Relaxed structures from a DFT study of a single Cu adatom on Cu(111) with Si in a quarter of its top layer

They can include metastable forms and reference structures, such as a clean host or a free molecule. Learned potentials proposed many of the starting structures, and made any amorphous part.

A clean slab (Cu60Si4), relaxed in r2SCAN+rVV10 with the first 32 atoms held:
64
Lattice="10.0709 0 0 5.0354 8.7217 0 0 0 21.7" pbc="T T F"
Cu 1.259 0.727 2
Cu 3.777 0.727 2
Cu 6.294 0.727 2
Cu 8.812 0.727 2
Cu 2.518 2.907 2
Cu 5.035 2.907 2
Cu 7.553 2.907 2
Cu 10.071 2.907 2
Cu 3.777 5.088 2
Cu 6.294 5.088 2
Cu 8.812 5.088 2
Cu 11.33 5.088 2
Cu 5.035 7.268 2
Cu 7.553 7.268 2
Cu 10.071 7.268 2
Cu 12.589 7.268 2
Cu 2.518 1.454 4.056
Cu 5.035 1.454 4.056
Cu 7.553 1.454 4.056
Cu 10.071 1.454 4.056
Cu 3.777 3.634 4.056
Cu 6.294 3.634 4.056
Cu 8.812 3.634 4.056
Cu 11.33 3.634 4.056
Cu 5.035 5.814 4.056
Cu 7.553 5.814 4.056
Cu 10.071 5.814 4.056
Cu 12.589 5.814 4.056
Cu 6.294 7.995 4.056
Cu 8.812 7.995 4.056
Cu 11.33 7.995 4.056
Cu 13.848 7.995 4.056
Cu 0.002 0.001 6.116
Cu 2.516 0.001 6.116
Cu 5.037 0.001 6.116
Cu 7.551 0.001 6.116
Cu 1.259 2.178 6.116
Cu 3.777 2.18 6.091
Cu 6.294 2.178 6.116
Cu 8.812 2.18 6.091
Cu 2.52 4.362 6.116
Cu 5.033 4.362 6.116
Cu 7.555 4.362 6.116
Cu 10.069 4.362 6.116
Cu 3.777 6.539 6.116
Cu 6.294 6.541 6.091
Cu 8.812 6.539 6.116
Cu 11.33 6.541 6.091
Si 1.259 0.727 8.179
Cu 3.777 0.727 8.191
Si 6.294 0.727 8.179
Cu 8.812 0.727 8.191
Cu 2.518 2.907 8.191
Cu 5.035 2.907 8.191
Cu 7.554 2.907 8.191
Cu 10.07 2.907 8.191
Si 3.777 5.088 8.179
Cu 6.294 5.088 8.191
Si 8.812 5.088 8.179
Cu 11.33 5.088 8.191
Cu 5.036 7.268 8.191
Cu 7.553 7.268 8.191
Cu 10.071 7.268 8.191
Cu 12.588 7.268 8.191

A clean slab (Cu60Si4), relaxed in PBEsol with the first 32 atoms held:
64
Lattice="10.08 0 0 5.04 8.7295 0 0 0 21.7195" pbc="T T F"
Cu 1.26 0.727 2.002
Cu 3.78 0.727 2.002
Cu 6.3 0.727 2.002
Cu 8.82 0.727 2.002
Cu 2.52 2.91 2.002
Cu 5.04 2.91 2.002
Cu 7.56 2.91 2.002
Cu 10.08 2.91 2.002
Cu 3.78 5.092 2.002
Cu 6.3 5.092 2.002
Cu 8.82 5.092 2.002
Cu 11.34 5.092 2.002
Cu 5.04 7.275 2.002
Cu 7.56 7.275 2.002
Cu 10.08 7.275 2.002
Cu 12.6 7.275 2.002
Cu 2.52 1.455 4.059
Cu 5.04 1.455 4.059
Cu 7.56 1.455 4.059
Cu 10.08 1.455 4.059
Cu 3.78 3.637 4.059
Cu 6.3 3.637 4.059
Cu 8.82 3.637 4.059
Cu 11.34 3.637 4.059
Cu 5.04 5.82 4.059
Cu 7.56 5.82 4.059
Cu 10.08 5.82 4.059
Cu 12.6 5.82 4.059
Cu 6.3 8.002 4.059
Cu 8.82 8.002 4.059
Cu 11.34 8.002 4.059
Cu 13.86 8.002 4.059
Cu 0.002 0.001 6.118
Cu 2.518 0.001 6.118
Cu 5.041 0.001 6.118
Cu 7.558 0.001 6.118
Cu 1.26 2.181 6.118
Cu 3.78 2.182 6.1
Cu 6.3 2.181 6.118
Cu 8.82 2.182 6.1
Cu 2.522 4.366 6.118
Cu 5.038 4.366 6.118
Cu 7.561 4.366 6.118
Cu 10.079 4.366 6.118
Cu 3.78 6.545 6.118
Cu 6.3 6.547 6.1
Cu 8.82 6.545 6.118
Cu 11.34 6.547 6.1
Si 1.26 0.727 8.174
Cu 3.78 0.728 8.198
Si 6.3 0.727 8.174
Cu 8.82 0.728 8.198
Cu 2.521 2.91 8.198
Cu 5.04 2.91 8.198
Cu 7.56 2.91 8.198
Cu 10.079 2.91 8.198
Si 3.78 5.092 8.174
Cu 6.3 5.093 8.198
Si 8.82 5.092 8.174
Cu 11.34 5.093 8.198
Cu 5.04 7.274 8.198
Cu 7.559 7.274 8.198
Cu 10.08 7.274 8.198
Cu 12.6 7.274 8.198

A clean slab (Cu60Si4), relaxed in RPBE with the first 32 atoms held:
64
Lattice="10.3891 0 0 5.1946 8.9972 0 0 0 22.3857" pbc="T T F"
Cu 1.299 0.75 2.063
Cu 3.896 0.75 2.063
Cu 6.493 0.75 2.063
Cu 9.091 0.75 2.063
Cu 2.597 2.999 2.063
Cu 5.194 2.999 2.063
Cu 7.792 2.999 2.063
Cu 10.389 2.999 2.063
Cu 3.896 5.248 2.063
Cu 6.493 5.248 2.063
Cu 9.091 5.248 2.063
Cu 11.688 5.248 2.063
Cu 5.195 7.498 2.063
Cu 7.792 7.498 2.063
Cu 10.389 7.498 2.063
Cu 12.986 7.498 2.063
Cu 2.597 1.5 4.184
Cu 5.195 1.5 4.184
Cu 7.792 1.5 4.184
Cu 10.389 1.5 4.184
Cu 3.896 3.749 4.184
Cu 6.493 3.749 4.184
Cu 9.091 3.749 4.184
Cu 11.688 3.749 4.184
Cu 5.195 5.998 4.184
Cu 7.792 5.998 4.184
Cu 10.389 5.998 4.184
Cu 12.986 5.998 4.184
Cu 6.493 8.248 4.184
Cu 9.091 8.248 4.184
Cu 11.688 8.248 4.184
Cu 14.285 8.248 4.184
Cu 0.003 0.002 6.306
Cu 2.594 0.002 6.306
Cu 5.197 0.002 6.306
Cu 7.789 0.002 6.306
Cu 1.299 2.246 6.306
Cu 3.896 2.249 6.279
Cu 6.493 2.246 6.306
Cu 9.091 2.249 6.279
Cu 2.6 4.5 6.306
Cu 5.192 4.5 6.306
Cu 7.795 4.5 6.306
Cu 10.386 4.5 6.306
Cu 3.896 6.745 6.306
Cu 6.493 6.748 6.279
Cu 9.091 6.745 6.306
Cu 11.688 6.748 6.279
Si 1.299 0.75 8.392
Si 6.493 0.75 8.392
Cu 3.896 0.75 8.448
Cu 9.091 0.75 8.448
Cu 2.598 2.999 8.448
Cu 5.194 2.999 8.448
Cu 7.792 2.999 8.448
Cu 10.389 2.999 8.448
Si 3.896 5.248 8.392
Cu 6.493 5.249 8.448
Si 9.091 5.248 8.392
Cu 11.688 5.249 8.448
Cu 5.195 7.497 8.448
Cu 7.791 7.497 8.448
Cu 10.39 7.497 8.448
Cu 12.986 7.497 8.448
